Relaxed crystal structures

Li3AgCl4 (P-43m), relaxed in r2SCAN:
{"group": "P-43m", "cell": {"a": 5.604}, "sites": [["Ag", "1a", 0, 0, 0], ["Li", "3c", 0, 0.5, 0.5], ["Cl", "4e", 0.2646, 0.2646, 0.2646]]}

Li3AgCl4 (R3m), relaxed in r2SCAN:
{"group": "R3m", "cell": {"a": 10.59, "c": 6.85}, "sites": [["Ag", "3a", 0, 0, 0.319], ["Cl", "3a", 0, 0, 0.6795], ["Cl", "9b", -0.1176, 0.1176, 0.0907], ["Li", "9b", 0.1016, -0.1016, -0.0986]]}

Li3AgCl4 (Cm), relaxed in r2SCAN:
{"group": "Im", "cell": {"a": 9.81, "b": 4.01, "c": 10.099, "beta": 95.3}, "sites": [["Ag", "2a", 0.122, 0, 0.298], ["Li", "2a", -0.2981, 0, 0.0909], ["Li", "2a", -0.1534, 0, -0.3467], ["Li", "2a", 0.2542, 0, -0.1624], ["Cl", "2a", 0.2431, 0, 0.0662], ["Cl", "2a", -0.1333, 0, 0.2816], ["Cl", "2a", -0.221, 0, -0.1199], ["Cl", "2a", 0.0875, 0, -0.3555]]}

Li3AgCl4 (Cmmm), relaxed in r2SCAN:
{"group": "Cmmm", "cell": {"a": 7.488, "b": 10.536, "c": 3.71}, "sites": [["Ag", "2a", 0, 0, 0], ["Li", "2b", 0.5, 0, 0], ["Li", "4f", 0.25, 0.25, 0.5], ["Cl", "4i", 0, 0.2579, 0], ["Cl", "4h", 0.2671, 0, 0.5]]}

Li4BrCl3 (P-43m), relaxed in r2SCAN:
{"group": "P-43m", "cell": {"a": 5.566}, "sites": [["Br", "1a", 0, 0, 0], ["Cl", "3c", 0, 0.5, 0.5], ["Li", "4e", 0.259, 0.259, 0.259]]}

Li2CdCl4 (I-42m), no spin, relaxed in r2SCAN:
{"group": "I-42m", "cell": {"a": 5.519, "c": 11.37}, "sites": [["Cd", "2a", 0, 0, 0], ["Li", "4d", 0, 0.5, 0.25], ["Cl", "8i", 0.2547, 0.2547, 0.1314]]}
